Relaxed structures: amorphous Zr41Si28Hf23Y8 oxide

A learned potential made each cell by melting and quenching, and DFT then relaxed it at 0 K.

A cell of the glass, with its volume free (Hf8O67Si10Y2Zr14), relaxed in r2SCAN+rVV10:
101
Lattice="10.9522 0 0 0 10.9522 0 0 0 10.9522" pbc="T T T"
O 5.269 4.598 0.093
O 6.684 6.742 0.384
O 10.7 4.681 0.523
Hf 5.92 8.826 0.522
Si 1.419 1.344 0.813
Zr 4.405 2.819 0.813
O 4.251 7.503 0.785
O 8.671 1.253 0.906
O 9.534 7.158 0.933
O 6.336 2.19 1.039
O 2.711 0.358 1.133
O 2 2.837 1.135
O 7.7 9.599 1.275
O 5.352 10.628 1.355
Zr 5.269 5.97 1.703
O 0.258 0.935 1.824
Zr 1.432 4.743 1.761
Zr 9.037 5.485 1.76
O 1.834 6.819 1.865
O 3.733 4.504 2.017
Hf 9.314 8.745 2.115
Zr 7.218 0.575 2.17
O 6.028 7.895 2.487
O 0.268 9.121 2.502
O 7.02 5.041 2.638
Zr 3.981 10.906 2.831
O 10.593 5.009 2.882
O 4.244 2.071 3.092
O 9.136 10.719 3.101
Si 10.406 0.822 3.196
O 8.829 7.177 3.348
O 3.6 8.911 3.323
Hf 1.687 8.167 3.366
O 9.925 2.282 3.683
O 4.496 6.083 3.828
O 5.804 10.752 3.767
O 1.87 4.279 3.867
O 7.284 1.709 4.027
Hf 3.811 3.964 3.992
Si 6.983 4.778 4.255
Zr 5.323 7.875 4.272
O 0.461 0.344 4.429
O 0.82 6.885 4.495
O 5.791 3.82 4.709
O 8.496 4.405 4.697
Si 8.29 7.168 4.886
O 7.419 8.576 4.92
Y 0.071 4.815 5.032
O 6.877 6.277 4.976
O 3.68 0.073 5.091
Zr 5.562 1.384 5.186
Hf 8.765 2.491 5.309
O 1.925 9.027 5.5
O 3.64 2.756 5.652
O 10.121 9.366 5.661
Si 10.742 10.869 5.845
O 9.466 6.736 5.883
O 9.222 0.621 5.997
Si 3.301 9.763 6.044
O 4.472 8.539 6.089
Zr 7.944 9.995 6.24
Zr 0.36 7.761 6.319
O 6.24 10.852 6.421
O 10.397 3.079 6.472
O 7.153 2.374 6.572
O 1.085 5.931 6.894
O 0.454 0.389 7.208
Si 3.56 2.798 7.282
O 4.942 1.948 7.586
O 8.233 8.643 7.582
O 3.349 10.039 7.641
O 3.567 4.326 7.799
O 2.33 1.993 7.918
O 0.497 8.742 8.022
Si 6.489 2.242 8.05
Zr 0.259 2.166 8.247
Zr 4.704 8.38 8.344
O 5.611 6.614 8.381
Hf 2.148 5.46 8.558
O 0.704 4.094 8.831
O 6.708 3.636 8.855
O 3.048 7.299 8.876
O 7.143 1.18 9.07
O 8.438 6.462 9.12
Si 8.247 8.115 9.102
O 9.536 2.853 9.308
Y 2.978 0.211 9.521
Si 0.13 8.341 9.521
O 0.333 6.694 9.581
O 6.81 8.693 9.617
Zr 9.979 4.928 9.701
Zr 6.543 5.496 9.704
O 9.542 8.791 9.841
O 4.386 9.41 10.027
O 4.041 1.945 10.139
O 1.017 1.196 10.184
Hf 7.899 2.394 10.54
O 1.243 8.955 10.538
O 2.352 5.405 10.668
O 8.227 4.467 10.95
Hf 2.479 7.379 10.92

A cell of the glass, with its volume free (Hf8O68Si9Y4Zr14), relaxed in r2SCAN+rVV10:
103
Lattice="10.9753 0 0 0 10.9753 0 0 0 10.9753" pbc="T T T"
O 1.522 3.775 0.074
O 1.726 8.902 0.101
Zr 0.01 9.92 0.079
O 4.179 1.974 0.205
O 5.668 9.877 0.296
Hf 7.518 10.791 0.316
O 4.375 5.096 0.459
Hf 2.308 5.579 0.545
O 9 5.986 0.701
O 6.869 3.377 1.107
O 1.209 0.584 1.203
Y 9.12 3.169 1.193
O 8.096 8.948 1.219
O 8.634 1.015 1.455
O 0.542 6.658 1.553
O 3.617 10.582 1.553
Y 5.292 6.89 1.804
Si 9.999 6.205 1.938
O 3.147 7.094 1.907
Si 5.124 10.136 1.865
O 10.543 9.501 1.951
O 6.333 0.269 2.157
O 10.109 4.68 2.501
O 2.127 4.869 2.527
Si 9.146 8.939 2.516
O 10.742 2.285 2.555
O 6.721 5.523 2.63
Si 0.929 1.148 2.702
Si 6.604 3.929 2.677
O 5.348 8.876 2.851
O 9.405 7.37 2.951
O 5.207 3.387 3.202
O 7.854 3.04 3.327
Zr 1.735 7.045 3.269
O 2.106 2.082 3.428
Zr 7.844 0.983 3.484
Zr 0.804 3.837 3.505
O 8.71 9.916 3.744
O 0.587 0.091 3.904
O 4.125 0.045 4.154
O 0.468 5.72 4.336
O 1.499 8.642 4.498
Y 4.348 2.187 4.652
Zr 2.338 10.604 4.89
O 6.48 0.772 4.965
O 9.195 1.217 5.022
O 2.811 6.529 4.958
O 5.276 5.954 5.229
O 10.541 3.456 5.439
Zr 5.517 9.965 5.397
O 6.897 8.595 5.53
Si 3.822 5.617 5.84
O 8.382 5.996 5.763
Y 9.998 10.227 5.765
O 3.39 4.047 5.863
Zr 10.218 5.497 5.902
O 3.662 9.211 5.974
O 2.669 1.28 6.163
Si 9.681 2.259 6.167
Hf 6.671 6.793 6.324
Zr 2.173 7.947 6.477
O 0.241 7.115 6.644
O 1.195 10.069 6.61
O 5.233 2.302 6.796
O 10.637 1.243 7.012
O 8.41 2.797 7.065
O 3.521 6.352 7.288
O 5.634 10.568 7.371
O 8.318 10.949 7.434
Hf 6.773 1.387 7.713
Hf 3.543 2.915 7.687
O 6.391 5.269 7.657
Hf 1.473 0.771 7.809
O 9.879 9.067 7.818
O 10.238 4.978 7.886
O 5.704 7.784 8.008
O 1.469 2.93 8.068
O 1.609 8.21 8.516
Zr 8.035 4.454 8.598
Si 8.842 9.996 8.643
O 8.632 6.602 8.744
Hf 10.654 7.159 8.666
O 3.29 1.23 8.783
O 4.249 4.181 9.016
O 6.741 2.894 9.126
Hf 5.618 9.52 9.128
Zr 5.089 6.14 9.166
Zr 0.402 3.97 9.427
O 7.664 9.115 9.412
O 3.621 9.614 9.544
O 6.59 0.431 9.556
O 1.108 0.154 9.678
O 0.851 5.923 9.826
Si 2.568 8.388 9.819
O 9.492 3.528 10.013
O 9.325 10.823 9.996
O 6.852 5.295 10.113
O 3.3 6.973 10.081
O 10.066 8.21 10.308
Zr 7.962 7.242 10.511
O 5.904 7.506 10.627
Zr 5.376 3.428 10.712
Zr 2.927 0.485 10.847

A cell of the glass, with its volume free (Hf8O67Si10Y2Zr14), relaxed in r2SCAN+rVV10:
101
Lattice="10.8364 0 0 0 10.8364 0 0 0 10.8364" pbc="T T T"
O 7.25 3.15 0.143
O 3.257 4.366 0.437
O 9.233 6.076 0.53
O 1.848 7.074 0.516
O 4.529 2.061 0.776
O 1.619 2.422 0.949
Zr 2.929 8.815 0.997
Si 6.886 8.938 1.014
O 6.958 7.293 1.205
O 2.999 10.821 1.229
Hf 0.051 7.438 1.411
O 5.493 4.408 1.565
O 8.21 9.598 1.63
Zr 9.004 0.56 1.703
O 5.522 9.601 1.679
Si 2.064 1.151 1.846
Si 8.177 6.46 1.833
O 7.047 1.122 1.989
O 9.354 2.669 2.102
Zr 0.125 3.784 2.077
Hf 5.073 0.736 2.203
O 0.605 0.577 2.332
Zr 7.137 3.253 2.325
O 0.975 8.918 2.385
Hf 3.824 3.67 2.509
O 3.692 7.807 2.498
O 7.957 5.11 2.624
O 0.301 5.727 2.618
O 9.24 7.336 2.744
O 3.088 1.551 3.071
O 5.32 2.545 3.275
O 1.606 3.452 3.359
Si 0.5 10.123 3.404
O 6.798 8.265 3.675
O 3.764 5.213 3.811
Zr 4.825 8.462 3.898
O 9.83 10.302 3.893
O 4.617 10.482 4.065
O 7.762 2.69 4.238
O 10.088 4.137 4.516
Zr 10.167 6.306 4.484
O 1.721 10.321 4.48
O 0.157 8.062 4.941
Si 9.044 2.961 5.112
Si 3.073 5.856 5.095
O 3.122 7.512 5.106
O 10.209 1.812 5.209
O 8.161 6.444 5.229
Si 7.208 7.766 5.155
Zr 3.445 0.789 5.34
O 1.481 5.459 5.347
Zr 1.1 3.142 5.393
O 3.326 2.886 5.502
O 5.681 7.295 5.599
Hf 1.734 8.813 5.942
O 7.755 8.991 6.055
Y 9.347 10.544 6.164
O 1.648 1.364 6.385
O 3.691 5.347 6.55
O 5.056 1.363 6.639
O 8.565 3.337 6.629
O 10.085 5.862 6.605
O 3.326 9.964 6.649
O 6.186 4.743 6.914
Zr 4.619 3.443 7.046
Zr 8.227 5.264 7.163
O 0.93 3.682 7.339
O 0.724 10.14 7.335
Hf 1.037 5.669 7.519
O 1.276 7.678 7.481
Zr 5.284 6.585 7.594
Si 0.779 0.935 7.731
O 10.025 1.224 7.784
O 5.502 8.634 7.821
O 7.298 0.272 7.866
Si 5.828 0.959 8.057
O 7.353 6.873 8.097
O 9.385 9.178 8.066
O 3.517 7.188 8.383
Zr 7.423 8.947 8.39
O 6.18 2.467 8.635
Zr 3.764 9.306 8.679
O 3.744 3.142 8.825
O 4.821 0.151 9.006
Zr 0.209 8.64 9.031
O 1.485 1.465 9.071
O 8.853 4.504 9.063
Y 8.486 2.169 9.164
O 2.056 5.176 9.186
O 10.616 6.414 9.168
O 5.158 5.397 9.464
O 2.016 9.38 9.756
Hf 1.991 3.256 9.863
Si 9.859 5.282 10.064
Hf 3.438 6.214 10.218
O 6.936 9.181 10.252
Hf 5.361 3.542 10.485
O 4.236 8.143 10.535
O 9.235 0.892 10.683
O 0.068 4.182 10.716
O 10.266 8.6 10.816

A cell of the glass, with its volume free (Hf8O65Si9Y2Zr14), relaxed in r2SCAN+rVV10:
98
Lattice="10.9256 0 0 0 10.9256 0 0 0 10.9256" pbc="T T T"
O 3.727 3.396 0.014
Zr 6.203 5.911 0.048
O 2.047 7.551 0.187
Hf 6.383 10.282 0.29
O 6.236 3.636 0.56
Si 4.955 2.667 0.705
Hf 3.835 8.258 0.729
Si 0.562 7.832 0.755
O 8.412 10.114 0.872
O 0 3.362 1.017
O 0.319 9.41 1.024
Si 10.044 2.009 1.096
O 8.803 5.199 1.075
O 2.033 1.723 1.279
O 8.389 2.019 1.282
O 5.883 8.64 1.394
O 3.319 10.025 1.371
O 0.108 6.882 1.943
Zr 7.679 3.886 2.052
O 6.296 5.711 2.146
O 6.451 0.115 2.157
O 10.399 1.009 2.349
O 4.784 2.216 2.269
O 4.032 7.166 2.419
Zr 3.12 0.682 2.476
Zr 10.657 5.017 2.489
Zr 8.437 0.193 2.771
O 9.384 3.467 3.06
Si 5.122 6.249 3.173
O 1.488 4.564 3.277
Hf 5.861 9.29 3.31
O 4.437 10.455 3.772
O 4.554 4.951 3.901
O 9.977 9.99 3.855
O 7.023 3.492 3.986
O 1.989 0.102 4.102
O 3.028 2.518 4.129
O 5.827 7.339 4.223
O 7.534 9.866 4.186
Zr 0.162 0.738 4.34
Hf 5.056 3.072 4.269
O 9.732 5.437 4.382
Si 1.782 3.554 4.478
O 8.905 1.358 4.647
O 0.384 2.723 4.785
Zr 8.996 3.344 5.08
O 5.537 1.328 5.443
Hf 9.216 9.637 5.639
Y 3.665 0.057 5.692
O 2.175 4.291 5.878
O 8.046 8.006 5.878
Zr 9.329 6.403 6.126
O 10.536 8.14 6.123
O 4.708 3.671 6.232
O 4.732 8.955 6.228
O 10.843 0.145 6.341
O 7.346 5.607 6.302
Hf 6.145 7.432 6.311
O 2.774 1.896 6.801
O 7.529 2.968 6.75
O 10.023 4.274 6.751
Si 3.19 3.489 6.865
O 7.835 10.576 6.955
Zr 6.572 1.293 7.094
O 2.554 10.157 7.404
O 5.11 6.241 7.512
Zr 6.205 4.527 7.622
Zr 1.26 0.735 7.919
O 4.851 0.21 8.067
O 9.447 6.682 8.102
O 6.487 8.58 8.072
Si 10.86 4.262 8.186
O 0.928 5.614 8.168
Y 0.417 8.044 8.174
Hf 4.138 9.042 8.185
O 3.32 4.171 8.318
Si 7.661 9.665 8.357
O 5.496 2.507 8.524
O 0.764 2.832 8.513
O 2.664 7.712 8.474
O 9.154 9.246 8.763
O 0.599 10.188 9.076
Si 4.465 1.382 9.179
O 7.091 5.043 9.337
Zr 2.728 5.812 9.343
O 2.851 1.4 9.4
O 9.835 4.332 9.432
O 7.194 10.813 9.406
Zr 9.061 6.096 9.972
O 4.757 9.352 10.108
O 10.524 7.596 10.348
O 4.421 6.536 10.442
Zr 10.068 10.12 10.534
Hf 1.732 2.906 10.637
O 7.509 7.269 10.618
O 5.142 1.204 10.748
O 10.433 1.196 10.654
O 1.643 4.875 10.652

A cell of the glass, with its volume free (Hf7O66Si9Y4Zr14), relaxed in r2SCAN+rVV10:
100
Lattice="10.9224 0 0 0 10.9224 0 0 0 10.9224" pbc="T T T"
O 10.871 0.743 0.398
O 0.151 6.338 0.414
O 0.589 9.163 0.375
Si 7.926 4.653 0.648
O 3.602 5.938 0.579
O 2.404 1.209 0.687
Si 3.926 1.656 1.026
O 6.153 7.387 0.973
O 4.759 0.277 1.197
O 6.377 4.453 1.165
Zr 8.953 1.433 1.256
O 7.05 1.833 1.592
Zr 10.468 7.834 1.61
O 6.787 9.983 1.717
Zr 1.41 10.473 1.665
Hf 5.138 6.01 1.806
O 8.915 4.733 1.912
O 1.472 4.3 2.01
O 4.018 2.707 2.232
O 8.681 8.225 2.422
O 3.084 9.736 2.532
O 10.015 2.438 2.651
Si 7.975 9.621 2.771
O 9.031 10.9 2.788
Zr 5.041 9.946 2.92
Hf 10.602 4.399 2.953
O 0.513 9.031 2.951
O 10.921 6.427 3.142
Zr 6.247 3.079 3.154
O 3.487 5.669 3.268
O 1.177 0.564 3.394
O 4.843 7.733 3.376
O 6.388 5.458 3.49
Zr 2.82 3.756 3.613
O 5.556 0.944 3.894
O 7.038 9.285 4.102
Zr 10.486 1.28 4.282
O 0.94 3.203 4.31
Si 3.728 6.874 4.35
O 7.765 3.01 4.389
O 4.748 3.492 4.425
Zr 6.657 7.093 4.623
Y 1.874 9.639 4.693
O 2.369 7.492 4.904
O 4.3 9.993 4.908
O 9.957 4.852 5.012
Hf 10.537 6.896 5.043
O 8.668 7.419 5.105
Si 5.04 0.452 5.382
O 9.438 0.086 5.514
O 4.742 6.446 5.527
O 2.628 4.401 5.676
O 0.987 0.53 5.978
O 10.139 2.579 5.965
O 0.22 8.563 5.996
O 3.925 1.3 6.2
Zr 8.299 3.666 6.18
Zr 0.779 3.995 6.319
O 6.339 0.27 6.411
Y 4.753 4.407 6.439
O 7.088 5.528 6.446
Y 8.37 9.319 6.364
O 6.518 8.036 6.495
O 6.353 2.944 6.763
O 0.47 6.06 6.759
O 2.585 9.445 7.185
Hf 10.245 0.945 7.313
O 8.329 1.824 7.287
Zr 2.446 0.501 7.381
Si 6.748 1.514 7.443
Si 6.985 6.821 7.497
Hf 1.452 7.789 7.547
O 1.144 2.555 7.739
O 8.4 7.403 8.079
O 9.214 10.312 8.116
O 9.295 4.356 8.184
O 4.441 3.869 8.457
O 0.104 8.434 8.745
O 0.797 0.183 8.787
O 6.057 6.663 8.79
O 6.303 1.203 8.93
O 3.154 1.446 9.036
O 1.673 6.317 9.061
O 9.96 1.893 9.188
Y 10.083 6.493 9.312
Si 3.882 2.856 9.487
Si 9.577 3.427 9.48
Zr 1.107 1.953 9.945
O 6.195 9.49 9.908
Hf 10.141 9.99 9.909
O 0.061 3.898 10.187
Zr 7.093 7.753 10.218
O 2.565 3.488 10.251
O 8.184 5.837 10.521
O 9.127 8.323 10.607
O 8.416 0.103 10.739
Hf 6.391 0.294 10.736
O 4.812 2.306 10.726
O 8.453 3.289 10.702
Zr 1.869 5.35 10.846

A cell of the glass, with its volume free (Hf8O67Si10Y2Zr14), relaxed in r2SCAN+rVV10:
101
Lattice="10.8606 0 0 0 10.8606 0 0 0 10.8606" pbc="T T T"
O 8.764 2.816 0.328
Hf 4.15 3.045 0.325
O 6.245 6.153 0.819
O 6.765 1.161 0.92
Zr 9.567 9.598 0.869
Hf 5.164 10.813 0.866
O 1.708 1.376 1.031
O 3.201 4.714 1.007
O 9.358 5.829 1.292
Si 8.199 1.787 1.36
O 6.07 8.963 1.467
O 9.403 0.74 1.881
O 4.248 1.667 1.902
O 5.632 3.717 1.902
O 2.757 7.7 1.897
O 3.468 10.125 1.865
O 0.919 5.549 1.975
O 10.812 8.128 1.968
Si 6.021 5.313 2.185
Si 10.467 6.51 2.199
O 8.43 9.339 2.613
Zr 2.349 1.041 2.852
O 7.838 2.322 2.906
Zr 2.826 5.55 2.893
Si 3 8.956 2.947
Si 6.838 9.354 2.855
O 4.743 5.887 3.041
O 6.072 10.791 3.079
O 2.373 3.314 3.171
O 7.284 5.419 3.198
Zr 5.763 1.986 3.256
O 1.637 9.828 3.408
O 9.939 6.691 3.736
Zr 9.461 1.32 3.948
O 0.612 1.858 3.947
O 6.648 8.232 4.008
O 1.781 7.087 4.172
O 4.029 8.785 4.161
Zr 0.055 8.614 4.26
O 3.775 1.126 4.38
Si 1.424 3.338 4.524
Hf 7.993 6.669 4.51
O 0.052 4.235 4.738
O 10.03 10.433 4.738
O 2.5 4.88 4.91
O 7.788 0.614 5.078
O 5.699 2.653 5.159
O 8.868 2.799 5.408
Si 2.198 6.356 5.577
O 9.172 8.151 5.601
Hf 5.238 8.25 5.677
Si 9.751 4.095 5.863
O 1.933 2.706 5.967
O 8.741 5.366 5.952
O 6.514 6.673 5.961
O 0.989 8.682 5.969
O 3.612 6.867 6.205
Hf 8.546 9.933 6.229
Zr 3.814 1.848 6.261
Zr 7.102 1.968 6.431
O 6.695 9.451 6.393
O 1.142 6.119 6.796
O 5.501 1.022 7.305
O 10.323 3.74 7.322
O 4.065 3.574 7.422
O 4.382 8.891 7.505
O 6.85 3.7 7.604
Hf 0.263 7.904 7.582
Zr 7.517 6.146 7.724
O 8.53 0.982 7.776
O 2.914 0.896 7.851
Y 1.627 3.875 7.878
O 9.955 9.737 7.863
O 9.508 6.909 8.222
Si 5.353 4.089 8.279
O 5.357 5.712 8.254
Zr 3.654 7.036 8.383
Hf 4.5 10.581 8.583
O 6.925 7.697 8.713
O 1.861 8.092 8.71
Si 9.622 0.201 8.78
O 10.85 1.26 9.015
O 2.539 5.49 9.1
Y 9.035 3.186 9.169
O 8.07 5.128 9.429
O 5.389 3.579 9.793
O 10.694 4.475 9.822
O 2.284 3.044 9.941
O 2.948 10.028 9.902
Zr 1.838 0.891 9.995
O 5.755 9.897 10.006
Hf 9.456 6.326 10.235
O 4.141 7.649 10.215
O 8.913 10.729 10.17
O 4.201 1.168 10.287
O 0.624 6.899 10.547
Zr 6.24 7.832 10.568
Zr 1.486 4.997 10.783
Zr 2.028 8.476 10.844
O 8.543 8.078 10.859
O 0.606 9.913 10.856
